Relaxed structures: AlAs0.4375P0.5625/GaAs0.5625P0.4375 on GaAs(001)

Each layer is strained to the substrate's lattice, and an alloy is one quasirandom cell.

A superlattice of the two layers (Al24As24Ga24P24), relaxed in r2SCAN:
96
Lattice="7.9917 0 0 0 7.9917 0 0 0 32.7469" pbc="T T T"
Al 4.005 4.044 0.711
Al 4.035 7.943 0.688
Al 7.951 7.989 0.732
Al 7.984 3.999 0.755
P 2.013 4.011 2.058
P 5.98 4.01 2.057
As 2.012 7.978 2.076
P 5.978 7.977 2.064
Al 2.047 2.042 3.414
Al 5.947 2.001 3.357
Al 5.99 5.99 3.4
Al 2.001 5.951 3.456
As 7.971 2.005 4.75
P 4.017 5.986 4.749
P 7.969 5.985 4.747
P 4.019 2.006 4.751
Al 4.047 3.999 6.075
Al 7.94 4.044 6.119
Al 7.947 7.943 6.108
Al 4.04 7.989 6.064
As 2.012 4.011 7.457
P 5.978 4.01 7.462
As 2.012 7.977 7.455
P 5.979 7.977 7.459
Al 2 1.998 8.845
Al 5.99 2.004 8.764
Al 5.946 5.987 8.809
Al 2.047 5.994 8.89
As 4.02 2.007 10.22
As 7.967 2.007 10.218
P 4.021 5.985 10.218
As 7.969 5.985 10.215
Al 4.007 4.044 11.606
Al 7.983 3.999 11.65
Al 4.047 7.944 11.568
Al 7.939 7.989 11.612
As 2.012 7.979 12.938
P 2.013 4.012 12.951
P 5.98 4.01 12.956
P 5.978 7.977 12.959
Al 2.048 2.033 14.286
Al 5.946 2.001 14.251
Al 2.001 5.962 14.329
Al 5.99 5.99 14.295
P 4.009 1.999 15.627
As 7.982 1.998 15.626
P 4.007 5.993 15.625
P 7.98 5.994 15.624
Ga 4.005 3.998 16.935
Ga 7.984 4.049 16.98
Ga 7.95 7.94 17.004
Ga 4.036 7.989 16.961
P 5.979 7.975 18.342
As 2.013 4.011 18.365
As 5.98 4.009 18.364
As 2.011 7.977 18.362
Ga 5.991 1.948 19.688
Ga 5.943 6.04 19.734
Ga 2 1.995 19.752
Ga 2.052 5.997 19.798
As 4.019 1.99 21.13
As 7.967 1.989 21.129
P 4.022 6.003 21.129
As 7.97 6.002 21.127
Ga 4.052 4.048 22.487
Ga 7.934 3.999 22.532
Ga 4.044 7.94 22.499
Ga 7.941 7.989 22.545
As 2.012 4.01 23.872
P 5.978 4.01 23.878
As 2.011 7.977 23.873
P 5.978 7.978 23.88
Ga 5.944 1.998 25.178
Ga 5.99 5.994 25.221
Ga 2.052 1.991 25.256
Ga 2 6.001 25.3
P 4.02 1.99 26.577
As 7.972 1.991 26.577
P 4.017 6.001 26.576
P 7.969 6.002 26.575
Ga 4.007 3.998 27.873
Ga 7.983 4.049 27.918
Ga 4.049 7.988 27.91
Ga 7.938 7.939 27.955
As 2.013 4.011 29.297
As 5.98 4.009 29.302
As 2.012 7.977 29.293
P 5.979 7.975 29.311
Ga 5.991 1.958 30.644
Ga 2 1.995 30.686
Ga 2.051 5.998 30.732
Ga 5.943 6.03 30.691
As 4.009 1.998 32.082
As 7.978 1.998 32.081
P 4.01 5.995 32.082
As 7.979 5.993 32.079
